Relaxed structures from a DFT study of an adlayer of CH3 on Co/Si-terminated CoSi(100)

They can include metastable forms and reference structures, such as a clean host or a free molecule. Learned potentials proposed many of the starting structures, and made any amorphous part.

A slab (C15Co48H45Si48), relaxed in rev-vdW-DF2 with the first 48 atoms held:
156
Lattice="12.4992 0 0 -3.1248 9.3744 0 0 0 25" pbc="T T F"
Co 0 2.219 6
Co 6.25 2.219 6
Co 3.125 5.344 6
Co 9.374 5.344 6
Co 0 8.469 6
Co 6.25 8.469 6
Si 0.983 0 6.055
Si 7.232 0 6.055
Si 4.107 3.125 6.055
Si 10.357 3.125 6.055
Si 0.983 6.25 6.055
Si 7.232 6.25 6.055
Si 4.687 0.58 6.874
Si 10.937 0.58 6.874
Co 2.468 1.562 6.929
Co 8.718 1.562 6.929
Si 1.562 3.704 6.874
Si 7.812 3.704 6.874
Co -0.657 4.687 6.929
Co 5.593 4.687 6.929
Si -1.562 6.829 6.874
Si 4.687 6.829 6.874
Co 2.468 7.812 6.929
Co 8.718 7.812 6.929
Co 4.687 2.468 8.21
Co 10.937 2.468 8.21
Co 1.562 5.593 8.21
Co 7.812 5.593 8.21
Co -1.562 8.718 8.21
Co 4.687 8.718 8.21
Si 0.58 1.562 8.264
Si 6.829 1.562 8.264
Si 3.704 4.687 8.264
Si 9.954 4.687 8.264
Si 0.58 7.812 8.264
Si 6.829 7.812 8.264
Co 5.344 0 9.139
Co 11.594 0 9.139
Si 3.125 0.983 9.084
Si 9.374 0.983 9.084
Co 2.219 3.125 9.139
Co 8.469 3.125 9.139
Si 0 4.107 9.084
Si 6.25 4.107 9.084
Co -0.906 6.25 9.139
Co 5.344 6.25 9.139
Si 3.125 7.232 9.084
Si 9.374 7.232 9.084
Co -0.01 2.21 10.413
Co 6.255 2.214 10.431
Co 3.083 5.347 10.411
Co 9.371 5.347 10.428
Co 0.019 8.461 10.41
Co 6.233 8.465 10.417
Si 4.094 3.108 10.522
Si 10.356 3.129 10.512
Si 7.233 6.249 10.495
Si 0.956 6.253 10.494
Si 4.099 9.349 10.514
Si -2.119 9.366 10.461
Si 4.715 0.521 11.3
Si 10.956 0.554 11.25
Co 2.547 1.513 11.34
Co 8.751 1.51 11.335
Si 1.475 3.703 11.3
Si 7.833 3.689 11.277
Co -0.68 4.693 11.344
Si 4.667 6.787 11.294
Co 2.499 7.753 11.342
Co 5.577 4.67 11.371
Si -1.548 6.76 11.378
Co 8.774 7.798 11.355
Co -1.52 8.681 12.542
Si 0.659 1.562 12.643
Co 10.859 2.303 12.641
Co 1.491 5.596 12.624
Co 7.817 5.578 12.629
Si 6.891 7.924 12.622
Si 6.894 1.436 12.722
Co 4.681 2.344 12.669
Si 3.64 4.791 12.664
Co 4.707 8.574 12.706
Si 10.029 4.608 12.793
Si 0.557 7.761 12.817
Co 2.221 3.084 13.303
Co 8.415 2.992 13.401
Si 6.305 3.97 13.419
Co 2.26 9.184 13.408
Co 11.658 0.045 13.494
Co 5.226 6.215 13.602
Si 9.493 7.314 13.648
Si 3.147 0.771 13.659
Co -0.853 6.148 13.831
Si 9.409 0.939 13.867
Si 2.86 7.018 13.945
H 11.357 2.867 14.17
H 7.254 5.852 14.189
H 4.755 8.861 14.298
H 4.779 2.104 14.422
C 11.652 1.784 14.513
Si 0.737 4.379 14.58
C 8.212 6.357 14.625
C 5.299 3.071 14.707
C 5.147 7.776 14.653
H 0.194 1.943 14.81
H 2.974 3.07 14.847
H 6.176 7.966 14.959
H 3.238 4.811 15.102
H 0.589 7.981 15.096
H 4.585 3.681 15.229
H 7.652 7.1 15.199
C 5.874 0.283 15.308
H 6.567 1.124 15.275
C 2.513 4.02 15.251
H 8.592 5.608 15.301
H 11.091 1.681 15.443
H 6.026 2.686 15.416
C 8.267 3.247 15.391
H 10.137 4.621 15.404
C -0.23 7.308 15.372
C 9.2 8.829 15.388
C 2.82 0.998 15.565
C -1.778 5.527 15.556
H 4.55 7.776 15.568
H 0.521 0.232 15.697
H 1.824 1.411 15.74
H 7.825 4.185 15.731
C 5.592 5.65 15.651
H -1.074 7.914 15.688
H 9.685 7.897 15.72
C 9.232 0.657 15.83
H 9.284 3.228 15.799
H 6.325 4.857 15.794
H 3.284 8.882 15.845
H 5.031 0.563 15.945
H 7.716 2.453 15.902
C 2.55 6.781 15.895
H 3.533 1.712 15.995
H 10.09 6.292 16.012
H 8.3 8.882 16.006
H 2.915 0.074 16.137
H 8.19 0.52 16.13
H 4.658 5.303 16.092
H 1.866 5.96 16.098
H 0.107 6.728 16.233
H 6.661 9.164 16.195
C 0.136 3.652 16.338
H 2.463 3.757 16.317
H -1.039 5.326 16.314
H 5.95 6.49 16.264
H 2.098 7.669 16.331
H 9.598 1.522 16.388
H -0.916 3.406 16.5
H 3.465 6.569 16.457
H 0.739 2.76 16.552
H 0.432 4.409 17.086

A slab (C16Co48H48Si48), relaxed in rev-vdW-DF2 with the first 48 atoms held:
160
Lattice="12.4992 0 0 -3.1248 9.3744 0 0 0 25" pbc="T T F"
Co 0 2.219 6
Co 6.25 2.219 6
Co 3.125 5.344 6
Co 9.374 5.344 6
Co 0 8.469 6
Co 6.25 8.469 6
Si 0.983 0 6.055
Si 7.232 0 6.055
Si 4.107 3.125 6.055
Si 10.357 3.125 6.055
Si 0.983 6.25 6.055
Si 7.232 6.25 6.055
Si 4.687 0.58 6.874
Si 10.937 0.58 6.874
Co 2.468 1.562 6.929
Co 8.718 1.562 6.929
Si 1.562 3.704 6.874
Si 7.812 3.704 6.874
Co -0.657 4.687 6.929
Co 5.593 4.687 6.929
Si -1.562 6.829 6.874
Si 4.687 6.829 6.874
Co 2.468 7.812 6.929
Co 8.718 7.812 6.929
Co 4.687 2.468 8.21
Co 10.937 2.468 8.21
Co 1.562 5.593 8.21
Co 7.812 5.593 8.21
Co -1.562 8.718 8.21
Co 4.687 8.718 8.21
Si 0.58 1.562 8.264
Si 6.829 1.562 8.264
Si 3.704 4.687 8.264
Si 9.954 4.687 8.264
Si 0.58 7.812 8.264
Si 6.829 7.812 8.264
Co 5.344 0 9.139
Co 11.594 0 9.139
Si 3.125 0.983 9.084
Si 9.374 0.983 9.084
Co 2.219 3.125 9.139
Co 8.469 3.125 9.139
Si 0 4.107 9.084
Si 6.25 4.107 9.084
Co -0.906 6.25 9.139
Co 5.344 6.25 9.139
Si 3.125 7.232 9.084
Si 9.374 7.232 9.084
Co -0.015 2.194 10.441
Co 6.235 2.194 10.441
Co 3.118 5.356 10.407
Co 9.368 5.356 10.407
Si 0.984 6.265 10.433
Si 7.234 6.265 10.434
Co 0.004 8.486 10.411
Co 6.254 8.486 10.411
Si 1.002 0.006 10.479
Si 7.252 0.006 10.479
Si 4.087 3.099 10.54
Si 10.336 3.099 10.54
Si 1.532 3.67 11.246
Si 7.782 3.67 11.246
Si 4.712 0.557 11.348
Si 10.962 0.557 11.348
Si -1.565 6.789 11.312
Si 4.685 6.789 11.312
Co 2.562 7.821 11.328
Co 8.811 7.821 11.328
Co 2.503 1.522 11.368
Co 8.753 1.522 11.368
Co -0.749 4.653 11.398
Co 5.5 4.653 11.398
Co 1.483 5.538 12.46
Co 7.732 5.538 12.46
Si 0.678 7.734 12.574
Si 6.927 7.734 12.574
Co 4.616 2.361 12.747
Co 10.866 2.361 12.748
Co -1.39 8.64 12.687
Co 4.86 8.64 12.688
Si 0.63 1.477 12.805
Si 6.879 1.477 12.805
Si 3.606 4.802 12.766
Si 9.855 4.801 12.766
H 3.272 8.076 12.853
H 9.521 8.076 12.853
Co 2.123 3.059 13.388
Co 8.372 3.059 13.388
Si 0.073 4.032 13.484
Si 6.323 4.032 13.483
Co -0.845 6.227 13.635
Co 5.404 6.227 13.636
Co 2.347 9.242 13.558
Co 8.596 9.242 13.558
Si 3.081 0.908 13.8
Si 9.331 0.908 13.8
H 4.597 2.319 14.498
H 10.847 2.319 14.498
C -1.164 7.952 14.474
C 5.085 7.952 14.474
H 1.482 8.447 14.624
H 7.731 8.447 14.624
C 5.144 3.283 14.746
C 11.393 3.283 14.746
H 1.37 6.787 14.903
H 7.619 6.787 14.904
Si 3.688 6.509 14.967
Si 9.937 6.509 14.966
H 4.371 3.973 15.054
H 10.621 3.973 15.054
C 2.121 7.564 15.057
C 8.37 7.564 15.057
H -0.271 8.072 15.072
H 5.978 8.072 15.072
H 0.609 1.512 15.217
H 6.859 1.511 15.217
H -1.95 8.351 15.151
H 4.299 8.352 15.15
C -0.115 0.701 15.305
C 6.135 0.7 15.305
C 2.083 3.522 15.328
C 8.333 3.521 15.328
H 2.221 4.6 15.433
H 8.47 4.6 15.433
H -0.518 2.958 15.605
H 5.731 2.958 15.605
H 0.822 5.334 15.579
H 7.071 5.334 15.579
C -0.186 5.729 15.622
C 6.063 5.729 15.622
C 3.091 0.792 15.775
C 9.341 0.792 15.775
H 2.963 3.083 15.793
H 9.212 3.083 15.793
H 5.281 1.049 15.877
H 11.531 1.049 15.876
H -2.782 9.311 15.946
H 3.467 9.31 15.946
H 1.233 3.241 15.965
H 7.482 3.24 15.965
H 2.08 7.865 16.117
H 8.33 7.866 16.117
H 2.078 0.853 16.178
H 8.328 0.852 16.178
H 3.643 1.633 16.205
H 9.893 1.633 16.205
H -0.758 4.978 16.157
H 5.492 4.978 16.157
H 0.435 9.261 16.176
H 6.685 9.261 16.177
H -0.15 6.625 16.257
H 6.099 6.625 16.258
C 3.514 6.01 16.825
C 9.763 6.009 16.824
H 3.896 5.026 17.113
H 10.145 5.024 17.111
H 2.455 6.056 17.112
H 8.703 6.055 17.111
H -2.195 6.77 17.414
H 4.055 6.771 17.414

A slab (C16Co48H48Si48), relaxed in rev-vdW-DF2 with the first 48 atoms held:
160
Lattice="12.4992 0 0 -3.1248 9.3744 0 0 0 25" pbc="T T F"
Co 0 2.219 6
Co 6.25 2.219 6
Co 3.125 5.344 6
Co 9.374 5.344 6
Co 0 8.469 6
Co 6.25 8.469 6
Si 0.983 0 6.055
Si 7.232 0 6.055
Si 4.107 3.125 6.055
Si 10.357 3.125 6.055
Si 0.983 6.25 6.055
Si 7.232 6.25 6.055
Si 4.687 0.58 6.874
Si 10.937 0.58 6.874
Co 2.468 1.562 6.929
Co 8.718 1.562 6.929
Si 1.562 3.704 6.874
Si 7.812 3.704 6.874
Co -0.657 4.687 6.929
Co 5.593 4.687 6.929
Si -1.562 6.829 6.874
Si 4.687 6.829 6.874
Co 2.468 7.812 6.929
Co 8.718 7.812 6.929
Co 4.687 2.468 8.21
Co 10.937 2.468 8.21
Co 1.562 5.593 8.21
Co 7.812 5.593 8.21
Co -1.562 8.718 8.21
Co 4.687 8.718 8.21
Si 0.58 1.562 8.264
Si 6.829 1.562 8.264
Si 3.704 4.687 8.264
Si 9.954 4.687 8.264
Si 0.58 7.812 8.264
Si 6.829 7.812 8.264
Co 5.344 0 9.139
Co 11.594 0 9.139
Si 3.125 0.983 9.084
Si 9.374 0.983 9.084
Co 2.219 3.125 9.139
Co 8.469 3.125 9.139
Si 0 4.107 9.084
Si 6.25 4.107 9.084
Co -0.906 6.25 9.139
Co 5.344 6.25 9.139
Si 3.125 7.232 9.084
Si 9.374 7.232 9.084
Co 0.008 2.237 10.403
Co 6.258 2.237 10.403
Co 3.129 5.343 10.428
Co 9.379 5.343 10.428
Co -0.002 8.467 10.404
Co 6.247 8.467 10.404
Si 4.106 3.12 10.483
Si 10.356 3.121 10.483
Si 0.983 6.22 10.496
Si 7.233 6.22 10.496
Si -2.142 9.357 10.507
Si 4.107 9.357 10.506
Si 4.689 0.527 11.323
Si 10.939 0.527 11.322
Co 2.476 1.511 11.311
Co 8.725 1.512 11.311
Si 1.566 3.68 11.293
Si 7.815 3.68 11.292
Co 2.536 7.794 11.297
Co 8.786 7.794 11.297
Co -0.662 4.679 11.429
Co 5.587 4.679 11.428
Si -1.601 6.806 11.36
Si 4.648 6.806 11.36
Co 4.682 2.399 12.532
Co 10.931 2.399 12.532
Co 1.585 5.521 12.627
Co 7.834 5.521 12.627
Si 0.717 7.724 12.6
Si 6.965 7.725 12.599
Co -1.343 8.706 12.641
Co 4.906 8.706 12.64
Si 0.608 1.588 12.726
Si 6.857 1.588 12.727
Si 3.715 4.638 12.751
Si 9.965 4.638 12.752
Co 2.212 3.032 13.428
Co 8.461 3.033 13.427
Co 2.345 9.346 13.525
Co 8.595 9.345 13.525
Co -0.884 6.273 13.647
Co 5.365 6.274 13.647
Si 0.089 4 13.654
Si 6.338 4 13.654
Si 3.263 1.041 13.834
Si 9.512 1.04 13.833
H -2.199 8.736 13.968
H 4.048 8.732 13.967
Si 3.132 6.264 14.503
Si 9.386 6.265 14.505
C -1.341 7.894 14.513
C 4.907 7.894 14.513
H 1.412 8.68 14.602
H 7.66 8.677 14.599
H -0.449 8.333 14.938
H 5.798 8.335 14.937
H 4.907 2.499 14.988
H 11.157 2.497 14.984
C 2.04 7.753 14.974
C 8.289 7.751 14.972
H 0.532 1.648 15.108
H 6.78 1.652 15.107
H 1.148 7.128 15.056
H 7.399 7.124 15.05
C -0.905 3.465 15.193
C 5.344 3.468 15.195
C -0.093 0.777 15.253
C 6.157 0.78 15.252
H 4.513 4.158 15.255
H 10.762 4.155 15.254
C 2.047 3.321 15.397
C 8.298 3.323 15.396
H -2.006 7.934 15.39
H 4.243 7.932 15.39
H 3.077 3.337 15.745
H 9.327 3.337 15.743
H 1.602 4.272 15.669
H 7.855 4.277 15.666
H 0.623 5.523 15.71
H 6.87 5.522 15.713
C -0.326 6.052 15.678
C 5.924 6.055 15.678
H 0.501 0.025 15.772
H 6.754 0.028 15.768
C 3.15 0.768 15.802
C 9.399 0.77 15.8
H 5.343 1.027 15.927
H 11.592 1.027 15.927
H 1.52 2.568 15.982
H 7.768 2.573 15.982
H 2.29 8.075 15.995
H 8.535 8.073 15.994
H 2.115 0.725 16.141
H 8.364 0.729 16.139
H -0.367 3.438 16.147
H 5.882 3.442 16.149
H -1.038 5.459 16.227
H 5.208 5.467 16.227
H -0.21 6.987 16.245
H 6.045 6.99 16.243
H 0.538 9.258 16.198
H 6.785 9.258 16.197
H 3.603 1.639 16.288
H 9.853 1.64 16.285
C 3.104 5.848 16.424
C 9.357 5.85 16.425
H 3.516 4.904 16.787
H 9.768 4.906 16.788
H 2.074 5.917 16.795
H 8.327 5.92 16.797
H 3.659 6.668 16.908
H 9.912 6.67 16.909

A slab (C16Co48H48Si48), relaxed in rev-vdW-DF2 with the first 48 atoms held:
160
Lattice="12.4992 0 0 -3.1248 9.3744 0 0 0 25" pbc="T T F"
Co 0 2.219 6
Co 6.25 2.219 6
Co 3.125 5.344 6
Co 9.374 5.344 6
Co 0 8.469 6
Co 6.25 8.469 6
Si 0.983 0 6.055
Si 7.232 0 6.055
Si 4.107 3.125 6.055
Si 10.357 3.125 6.055
Si 0.983 6.25 6.055
Si 7.232 6.25 6.055
Si 4.687 0.58 6.874
Si 10.937 0.58 6.874
Co 2.468 1.562 6.929
Co 8.718 1.562 6.929
Si 1.562 3.704 6.874
Si 7.812 3.704 6.874
Co -0.657 4.687 6.929
Co 5.593 4.687 6.929
Si -1.562 6.829 6.874
Si 4.687 6.829 6.874
Co 2.468 7.812 6.929
Co 8.718 7.812 6.929
Co 4.687 2.468 8.21
Co 10.937 2.468 8.21
Co 1.562 5.593 8.21
Co 7.812 5.593 8.21
Co -1.562 8.718 8.21
Co 4.687 8.718 8.21
Si 0.58 1.562 8.264
Si 6.829 1.562 8.264
Si 3.704 4.687 8.264
Si 9.954 4.687 8.264
Si 0.58 7.812 8.264
Si 6.829 7.812 8.264
Co 5.344 0 9.139
Co 11.594 0 9.139
Si 3.125 0.983 9.084
Si 9.374 0.983 9.084
Co 2.219 3.125 9.139
Co 8.469 3.125 9.139
Si 0 4.107 9.084
Si 6.25 4.107 9.084
Co -0.906 6.25 9.139
Co 5.344 6.25 9.139
Si 3.125 7.232 9.084
Si 9.374 7.232 9.084
Co -0.002 2.207 10.403
Co 6.264 2.241 10.436
Co 9.388 5.371 10.397
Co 0 8.473 10.404
Co 6.279 8.471 10.398
Si 10.353 3.135 10.503
Co 3.124 5.35 10.472
Si 0.974 6.25 10.507
Si 7.216 6.252 10.483
Si -2.132 9.367 10.471
Si 4.114 9.363 10.477
Si 4.099 3.146 10.555
Si 1.518 3.705 11.249
Si 4.726 0.602 11.264
Si 10.924 0.567 11.304
Co 2.52 1.487 11.348
Co 8.758 1.52 11.297
Si 7.865 3.69 11.275
Co -0.673 4.659 11.343
Co 2.502 7.795 11.308
Co 8.717 7.826 11.291
Co 5.578 4.68 11.409
Si -1.592 6.763 11.362
Si 4.683 6.817 11.447
Co 7.875 5.551 12.503
Co 4.757 8.756 12.521
Co 10.977 2.45 12.575
Co 1.501 5.549 12.641
Co -1.464 8.657 12.629
Si 0.592 1.574 12.71
Co 4.745 2.497 12.695
Si 0.682 7.889 12.656
H 9.419 8.069 12.668
Si 6.943 1.592 12.831
Si 6.862 7.763 12.798
Si 10.04 4.778 12.923
Si 3.726 4.968 12.892
Co 2.213 3.069 13.24
Co 5.457 0.034 13.316
Co 8.675 2.975 13.385
Si 6.534 3.971 13.491
Co 8.553 9.309 13.466
Si 3.257 0.829 13.63
Co -0.754 6.271 13.595
Si 9.462 0.812 13.728
Si 0.025 3.921 13.703
Co 5.466 6.178 13.718
C 3.782 3.497 14.174
H 2.197 6.223 14.169
C -1.849 7.824 14.374
C 1.151 6.511 14.549
H 9.54 7.71 14.464
H 2.783 3.208 14.776
H 1.358 7.548 14.877
C 5.951 0.979 14.967
H 4.373 3.775 15.039
H -1.484 8.553 15.111
H 6.96 1.339 15.191
C 6.339 4.659 15.23
H 4.801 8.984 15.271
C 8.919 0.042 15.416
C 11.744 0.482 15.356
H 5.246 1.678 15.417
C 8.916 3.123 15.373
H 5.826 5.681 15.376
H 1.022 5.902 15.443
H 2.715 9.346 15.411
C 2.975 0.825 15.546
H 0.289 0.738 15.556
C -0.032 3.608 15.602
H 9.13 4.174 15.577
H 7.347 4.828 15.597
H 6.469 8.575 15.598
H 11.125 1.293 15.746
H 9.775 2.55 15.738
Si -1.652 6.364 15.651
H 8.327 6.387 15.745
H 1.926 0.964 15.834
H 0.469 2.664 15.843
H 8.366 8.937 15.904
H 3.526 1.641 16.03
H 8.041 2.814 15.965
H -1.065 3.553 15.978
H 5.812 4.022 15.956
H 0.211 9.257 15.988
H 0.493 4.394 16.162
H 8.918 0.711 16.287
H 2.57 4.691 16.385
C 9.148 6.338 16.472
Si 4.254 6.629 16.464
H 2.122 8.06 16.814
C 3.397 5.014 17.028
H 4.09 4.169 17.146
H 0.47 6.738 17.121
H 9.107 7.255 17.086
H 8.999 5.488 17.152
C -0.617 6.661 17.217
C 3.123 7.956 17.247
H 3.597 8.945 17.291
H 6.479 5.96 17.556
H 6.248 7.725 17.598
C 5.734 6.757 17.665
H -0.989 7.59 17.683
H -0.842 5.843 17.921
H 2.979 5.222 18.029
H 0.53 0.854 18.178
H 2.992 7.605 18.287
H 1.501 2.345 18.365
H 2.244 0.753 18.7
H 5.309 6.676 18.681
C 1.32 1.34 18.766
H 1.005 1.413 19.813
